Relaxed structures from a DFT study of Si on Zn's site in ZnO (P63mc)

They can include metastable forms and reference structures, such as a clean host or a free molecule. Learned potentials proposed many of the starting structures, and made any amorphous part.

A periodic cell (O70SiZn69, charge +2), relaxed in HSE06:
140
Lattice="0 11.2562 -5.221 8.1234 -8.4421 -5.221 -8.1234 -8.4421 -5.221" pbc="T T T"
O 0.011 -9.368 -13.694
O 0.004 -3.766 -13.696
Zn -0.044 -7.528 -13.061
Zn 1.625 -4.638 -13.059
Zn -3.239 -1.875 -13.064
Zn 0.002 -1.87 -13.05
Zn 3.247 -1.87 -13.05
Zn -1.637 -4.68 -13.042
O 0.024 -13.174 -11.077
O -1.61 -10.32 -11.067
O 1.624 -10.321 -11.072
O -3.238 -7.504 -11.059
O 0.021 -7.49 -11.113
O 3.229 -7.49 -11.112
O -1.624 -4.678 -11.07
O 1.625 -4.708 -11.112
O -0.002 -1.88 -11.07
O 3.251 -1.879 -11.07
O -3.271 -1.836 -11.071
O -1.667 0.935 -11.073
O 1.624 0.932 -11.07
O 4.915 0.936 -11.073
O -5.138 1.092 -10.974
Zn -1.611 -12.2 -10.455
Zn -0.05 -15.005 -10.432
Zn 1.624 -12.192 -10.438
Zn 0.007 -9.371 -10.444
Zn -1.614 -6.556 -10.45
Zn 1.625 -6.56 -10.42
Zn 0.006 -3.753 -10.438
Zn 3.243 -3.752 -10.438
Zn -3.249 -3.737 -10.447
Zn -4.895 -0.981 -10.431
Zn -1.618 -0.942 -10.435
Zn 1.624 -0.94 -10.434
Zn 4.867 -0.942 -10.435
Si -6.499 1.877 -10.44
Zn -3.215 1.916 -10.429
Zn -0.004 1.865 -10.448
Zn 3.253 1.865 -10.448
Zn 6.464 1.916 -10.429
O -6.499 1.877 -8.776
O -1.616 -12.2 -8.469
O 1.624 -12.199 -8.46
O -0.001 -9.377 -8.464
O 3.25 -9.377 -8.464
O -1.617 -6.563 -8.468
O 1.624 -6.562 -8.454
O 4.866 -6.563 -8.468
O 0.005 -3.753 -8.459
O 3.244 -3.753 -8.459
O -6.499 -3.747 -8.471
O -3.254 -3.748 -8.461
O 6.503 -3.748 -8.462
O -4.885 -0.926 -8.473
O -1.632 -0.936 -8.454
O 4.88 -0.936 -8.454
O -3.262 1.882 -8.47
O -0.008 1.873 -8.462
O 3.257 1.873 -8.462
O 6.51 1.882 -8.47
O -4.878 4.676 -8.475
O -1.628 4.694 -8.463
O 1.624 4.684 -8.458
O 4.877 4.694 -8.463
O -3.259 -9.388 -8.434
O -4.884 -6.576 -8.436
O 1.625 -0.937 -8.447
Zn -4.885 -10.309 -7.906
Zn -3.232 -7.497 -7.856
Zn 1.624 6.551 -7.857
Zn -1.613 -10.327 -7.845
Zn 1.624 -10.318 -7.836
Zn 4.862 -10.327 -7.845
Zn 0.002 -7.504 -7.828
Zn 3.247 -7.504 -7.828
Zn -4.876 -4.684 -7.848
Zn -1.622 -4.685 -7.839
Zn 1.624 -4.687 -7.814
Zn 4.871 -4.685 -7.839
Zn -6.499 -1.888 -7.823
Zn -3.246 -1.88 -7.829
Zn -0.002 -1.878 -7.832
Zn 3.251 -1.878 -7.832
Zn 6.494 -1.88 -7.829
Zn -4.83 0.915 -7.84
Zn -1.617 0.934 -7.824
Zn 1.625 0.944 -7.837
Zn 4.866 0.934 -7.824
Zn -0.002 3.748 -7.838
Zn 3.251 3.748 -7.838
Zn -3.237 3.762 -7.821
Zn -1.636 6.568 -7.843
O -3.256 -7.51 -5.863
O 6.505 -7.51 -5.863
O -4.899 -4.731 -5.856
O -1.603 6.607 -5.85
O 1.624 6.576 -5.863
O -6.499 -7.81 -5.755
O -0.006 -7.515 -5.846
O 3.255 -7.515 -5.846
O -1.634 -4.69 -5.849
O 1.625 -4.694 -5.826
O 4.882 -4.69 -5.849
O -3.264 -1.878 -5.846
O -0.01 -1.879 -5.837
O 3.259 -1.878 -5.837
O -1.637 0.938 -5.838
O 1.624 0.95 -5.84
O -3.251 3.765 -5.849
O -0.008 3.757 -5.847
O 3.257 3.757 -5.847
O 0.264 9.534 -5.753
Zn 1.624 -0.936 -5.273
Zn -4.825 -6.563 -5.211
Zn -1.612 -6.56 -5.228
Zn 1.624 -6.581 -5.225
Zn 4.861 -6.56 -5.228
Zn -3.264 -3.758 -5.234
Zn -0.006 -3.758 -5.223
Zn 3.255 -3.757 -5.223
Zn -4.882 -0.929 -5.223
Zn -1.637 -0.942 -5.224
Zn 4.886 -0.941 -5.223
Zn -3.26 1.887 -5.229
Zn -0.009 1.881 -5.227
Zn 3.257 1.881 -5.227
Zn -1.626 4.705 -5.227
Zn 1.624 4.676 -5.237
Zn 0.021 7.461 -5.211
O 1.624 -0.938 -3.254
O -3.258 -3.758 -3.248
O -0.001 -3.736 -3.211
O 3.25 -3.736 -3.211
O -1.615 -0.946 -3.213
O 0.01 1.866 -3.215
Zn 0.011 -1.867 -2.686
Zn 1.624 0.924 -2.688
Zn -1.643 0.945 -2.635
Zn 0.002 3.758 -2.627

A periodic cell (O70SiZn69, charge +2), relaxed in DD-r2SCAN (23.1% exact exchange):
140
Lattice="0 11.1744 -5.1763 8.0644 -8.3808 -5.1763 -8.0644 -8.3808 -5.1763" pbc="T T T"
O 0.011 -9.297 -13.581
O 0.006 -3.743 -13.582
Zn -3.213 -1.863 -12.956
Zn -0.038 -7.469 -12.948
Zn -1.623 -4.648 -12.934
Zn 1.612 -4.612 -12.946
Zn 0.004 -1.862 -12.942
Zn 3.221 -1.862 -12.942
O 0.026 -13.077 -10.985
O -1.597 -10.244 -10.973
O 1.612 -10.244 -10.98
O -3.213 -7.449 -10.962
O 0.022 -7.434 -11.015
O 3.203 -7.434 -11.015
O 1.612 -4.676 -11.013
O -1.611 -4.643 -10.976
O 0 -1.869 -10.976
O 3.225 -1.869 -10.976
O -3.245 -1.822 -10.978
O -1.654 0.925 -10.979
O 1.612 0.924 -10.974
O 4.879 0.926 -10.979
O -5.098 1.082 -10.883
Zn -0.043 -14.897 -10.351
Zn -1.596 -12.112 -10.37
Zn 1.612 -12.099 -10.353
Zn 0.008 -9.301 -10.356
Zn -1.601 -6.507 -10.361
Zn -3.223 -3.708 -10.362
Zn -4.856 -0.968 -10.35
Zn -0.005 1.848 -10.359
Zn 3.23 1.848 -10.359
Si -6.452 1.863 -10.353
Zn 1.612 -6.513 -10.323
Zn 0.007 -3.727 -10.347
Zn 3.217 -3.726 -10.347
Zn -1.602 -0.938 -10.347
Zn 1.612 -0.936 -10.343
Zn 4.827 -0.938 -10.347
Zn -3.196 1.895 -10.346
Zn 6.42 1.896 -10.346
O -6.452 1.863 -8.698
O -1.602 -12.114 -8.398
O 1.612 -12.112 -8.39
O -3.233 -9.321 -8.359
O 0.001 -9.308 -8.391
O 3.224 -9.308 -8.391
O -4.848 -6.528 -8.363
O -1.604 -6.514 -8.394
O 1.612 -6.513 -8.374
O 4.828 -6.514 -8.394
O -6.452 -3.717 -8.402
O -3.23 -3.718 -8.39
O 0.006 -3.725 -8.383
O 3.219 -3.725 -8.383
O 6.454 -3.718 -8.39
O -4.851 -0.916 -8.404
O -1.62 -0.929 -8.38
O 1.612 -0.931 -8.371
O 4.845 -0.929 -8.38
O -3.241 1.867 -8.4
O -0.01 1.857 -8.387
O 3.234 1.857 -8.387
O 6.466 1.867 -8.4
O -4.846 4.638 -8.406
O 1.612 4.647 -8.383
O -1.618 4.658 -8.391
O 4.843 4.658 -8.391
Zn -1.599 -10.255 -7.78
Zn 4.824 -10.254 -7.78
Zn -4.847 -10.235 -7.835
Zn 1.612 -10.245 -7.769
Zn 0.002 -7.45 -7.759
Zn 3.223 -7.45 -7.759
Zn -3.207 -7.442 -7.791
Zn -4.841 -4.647 -7.786
Zn -1.611 -4.65 -7.772
Zn 4.836 -4.649 -7.772
Zn -6.452 -1.873 -7.762
Zn -3.225 -1.863 -7.765
Zn -0.003 -1.863 -7.762
Zn 3.228 -1.863 -7.762
Zn 6.45 -1.863 -7.765
Zn -4.802 0.912 -7.771
Zn -1.609 0.928 -7.758
Zn 1.612 0.937 -7.768
Zn 4.834 0.928 -7.758
Zn -3.217 3.733 -7.758
Zn -0.004 3.719 -7.773
Zn 3.229 3.719 -7.773
Zn -1.627 6.518 -7.78
Zn 1.612 6.501 -7.793
Zn 1.612 -4.652 -7.742
O -3.236 -7.458 -5.813
O -0.007 -7.463 -5.793
O 3.232 -7.463 -5.793
O 6.461 -7.458 -5.813
O -4.866 -4.696 -5.809
O -1.624 -4.657 -5.797
O 1.612 -4.66 -5.77
O 4.848 -4.656 -5.797
O -3.243 -1.863 -5.797
O -0.011 -1.865 -5.782
O 3.236 -1.865 -5.782
O -1.627 0.932 -5.786
O 1.612 0.943 -5.786
O -3.229 3.738 -5.8
O -0.01 3.731 -5.797
O 3.234 3.731 -5.797
O 1.612 6.533 -5.814
O -1.595 6.559 -5.802
O -6.452 -7.75 -5.709
O 0.259 9.463 -5.707
Zn -4.797 -6.516 -5.175
Zn -1.605 -6.515 -5.186
Zn 1.612 -6.536 -5.181
Zn 4.829 -6.515 -5.186
Zn -3.244 -3.731 -5.194
Zn -0.009 -3.732 -5.177
Zn 3.233 -3.732 -5.176
Zn -4.847 -0.921 -5.18
Zn -1.627 -0.935 -5.178
Zn 1.612 -0.93 -5.224
Zn 4.852 -0.935 -5.178
Zn -3.239 1.874 -5.184
Zn -0.01 1.868 -5.183
Zn 3.235 1.868 -5.183
Zn 1.612 4.646 -5.199
Zn -1.617 4.673 -5.185
Zn 0.017 7.413 -5.174
O -3.238 -3.733 -3.222
O -0.003 -3.71 -3.18
O 3.227 -3.71 -3.18
O -1.606 -0.94 -3.183
O 1.612 -0.931 -3.221
O 0.008 1.853 -3.187
Zn 0.008 -1.855 -2.659
Zn 1.612 0.92 -2.663
Zn -1.633 0.939 -2.615
Zn 0.001 3.734 -2.61

A periodic cell (O70SiZn69, charge +2), relaxed in r2SCAN:
140
Lattice="0 11.2083 -5.2113 8.0889 -8.4062 -5.2113 -8.0889 -8.4062 -5.2113" pbc="T T T"
O 0.011 -9.325 -13.674
O 0.006 -3.754 -13.676
Zn -0.037 -7.491 -13.032
Zn -1.629 -4.661 -13.019
Zn 1.617 -4.627 -13.03
Zn -3.222 -1.869 -13.041
Zn 0.004 -1.868 -13.026
Zn 3.23 -1.868 -13.026
O 0.026 -13.116 -11.063
O 1.617 -10.274 -11.057
O 0.022 -7.456 -11.091
O 3.213 -7.457 -11.091
O -1.616 -4.657 -11.053
O 1.617 -4.69 -11.09
O 0.001 -1.874 -11.053
O 3.234 -1.874 -11.053
O -3.254 -1.827 -11.056
O -1.658 0.927 -11.057
O 1.617 0.927 -11.052
O 4.893 0.928 -11.057
O -1.602 -10.275 -11.05
O -3.223 -7.472 -11.039
O -5.11 1.083 -10.96
Zn -0.043 -14.941 -10.418
Zn -1.601 -12.149 -10.437
Zn 1.617 -12.135 -10.42
Zn 0.007 -9.329 -10.424
Zn -1.606 -6.526 -10.429
Zn 1.617 -6.532 -10.392
Zn -3.233 -3.719 -10.429
Zn 0.008 -3.738 -10.415
Zn 3.227 -3.738 -10.415
Zn -4.869 -0.972 -10.416
Zn -1.607 -0.941 -10.413
Zn 1.617 -0.938 -10.411
Zn 4.841 -0.941 -10.413
Si -6.471 1.868 -10.422
Zn -3.204 1.9 -10.412
Zn -0.005 1.853 -10.426
Zn 3.24 1.853 -10.426
Zn 6.439 1.9 -10.413
O -6.471 1.869 -8.757
O -1.606 -12.151 -8.459
O 0.001 -9.336 -8.451
O 3.234 -9.336 -8.451
O -1.608 -6.533 -8.455
O 4.843 -6.533 -8.455
O -6.472 -3.728 -8.463
O -3.239 -3.729 -8.45
O 6.474 -3.729 -8.45
O -4.865 -0.919 -8.463
O -3.25 1.873 -8.458
O 6.485 1.873 -8.459
O -4.86 4.653 -8.465
O -1.622 4.672 -8.451
O 4.857 4.672 -8.451
O 1.617 -12.148 -8.449
O -3.242 -9.349 -8.419
O -4.862 -6.547 -8.422
O 1.617 -6.533 -8.435
O 0.006 -3.736 -8.444
O 3.229 -3.736 -8.444
O -1.624 -0.932 -8.44
O 1.617 -0.933 -8.432
O 4.859 -0.931 -8.44
O -0.009 1.863 -8.448
O 3.244 1.863 -8.448
O 1.617 4.661 -8.444
Zn -4.861 -10.267 -7.882
Zn -1.603 -10.286 -7.83
Zn 1.617 -10.276 -7.819
Zn 4.838 -10.286 -7.83
Zn -3.216 -7.464 -7.841
Zn 0.002 -7.473 -7.809
Zn 3.233 -7.473 -7.81
Zn -4.856 -4.66 -7.836
Zn -1.616 -4.663 -7.822
Zn 1.617 -4.665 -7.792
Zn 4.85 -4.663 -7.822
Zn -6.472 -1.878 -7.812
Zn -3.235 -1.868 -7.814
Zn -0.002 -1.869 -7.811
Zn 3.237 -1.868 -7.811
Zn 6.469 -1.868 -7.814
Zn -4.817 0.915 -7.82
Zn -1.614 0.931 -7.806
Zn 1.617 0.94 -7.818
Zn 4.849 0.931 -7.806
Zn -3.226 3.745 -7.807
Zn -0.004 3.73 -7.822
Zn 3.238 3.73 -7.822
Zn -1.633 6.537 -7.829
Zn 1.617 6.52 -7.843
O -3.246 -7.481 -5.857
O 6.48 -7.481 -5.857
O -4.881 -4.71 -5.852
O 1.617 6.553 -5.857
O -6.471 -7.769 -5.751
O -0.007 -7.486 -5.836
O 3.242 -7.486 -5.836
O -1.628 -4.671 -5.84
O 1.617 -4.675 -5.813
O 4.863 -4.671 -5.84
O -3.252 -1.87 -5.839
O -0.01 -1.871 -5.825
O 3.245 -1.871 -5.825
O -1.631 0.934 -5.828
O 1.617 0.946 -5.829
O -3.238 3.75 -5.842
O -0.009 3.742 -5.84
O 3.244 3.742 -5.84
O -1.6 6.579 -5.845
O 0.256 9.49 -5.749
Zn 1.617 -0.933 -5.253
Zn 1.617 -6.557 -5.213
Zn -4.812 -6.535 -5.206
Zn -1.61 -6.535 -5.218
Zn 4.844 -6.535 -5.218
Zn -3.254 -3.744 -5.226
Zn -0.009 -3.743 -5.208
Zn 3.243 -3.743 -5.208
Zn -4.862 -0.923 -5.212
Zn -1.632 -0.938 -5.21
Zn 4.866 -0.938 -5.209
Zn -3.248 1.88 -5.217
Zn -0.009 1.874 -5.214
Zn 3.244 1.874 -5.214
Zn -1.621 4.688 -5.218
Zn 1.617 4.661 -5.231
Zn 0.016 7.435 -5.206
O -3.248 -3.745 -3.247
O -0.003 -3.723 -3.205
O 3.237 -3.723 -3.205
O -1.612 -0.942 -3.208
O 1.617 -0.934 -3.243
O 0.008 1.86 -3.212
Zn 0.006 -1.861 -2.671
Zn 1.617 0.925 -2.674
Zn -1.638 0.942 -2.63
Zn 0.001 3.746 -2.625
